Relaxed crystal structures

Ti2W2N3 (I4/mmm), relaxed in r2SCAN:
{"group": "I4/mmm", "cell": {"a": 4.24, "c": 8.305}, "sites": [["W", "4c", 0, 0.5, 0], ["Ti", "4e", 0, 0, 0.2587], ["N", "2a", 0, 0, 0], ["N", "4d", 0, 0.5, 0.25]]}

HfW2Mo9N6 (Imm2), relaxed in r2SCAN:
{"group": "Imm2", "cell": {"a": 12.866, "b": 4.251, "c": 8.027}, "sites": [["Hf", "2a", 0, 0, 0.7305], ["W", "4c", 0.3267, 0, 0.2572], ["Mo", "4c", 0.3356, 0, 0.7346], ["Mo", "2a", 0, 0, 0.2607], ["Mo", "2b", 0, 0.5, 0.4888], ["Mo", "4c", 0.1659, 0, 0.0028], ["Mo", "2b", 0, 0.5, 0.965], ["Mo", "4c", 0.1702, 0, 0.4707], ["N", "2a", 0, 0, 0.0031], ["N", "4c", 0.3324, 0, 0.9966], ["N", "2b", 0, 0.5, 0.2254], ["N", "4c", 0.1707, 0, 0.736]]}

TaW3Mo16N10 (Imm2), relaxed in r2SCAN:
{"group": "Imm2", "cell": {"a": 21.276, "b": 4.248, "c": 7.998}, "sites": [["Ta", "2a", 0, 0, 0.7494], ["W", "4c", 0.3999, 0, 0.2711], ["W", "2b", 0, 0.5, 0.5179], ["Mo", "2a", 0, 0, 0.2773], ["Mo", "4c", 0.2001, 0, 0.737], ["Mo", "4c", 0.3998, 0, 0.7446], ["Mo", "4c", 0.1983, 0, 0.2584], ["Mo", "4c", 0.1005, 0, 0.0187], ["Mo", "4c", 0.2996, 0, 0.0281], ["Mo", "2b", 0, 0.5, 0.9881], ["Mo", "4c", 0.0996, 0, 0.4879], ["Mo", "4c", 0.3016, 0, 0.5052], ["N", "2a", 0, 0, 1.0167], ["N", "4c", 0.2006, 0, 0.9974], ["N", "4c", 0.3994, 0, 1.0075], ["N", "2b", 0, 0.5, 0.253], ["N", "4c", 0.1013, 0, 0.7536], ["N", "4c", 0.3, 0, 0.7671]]}
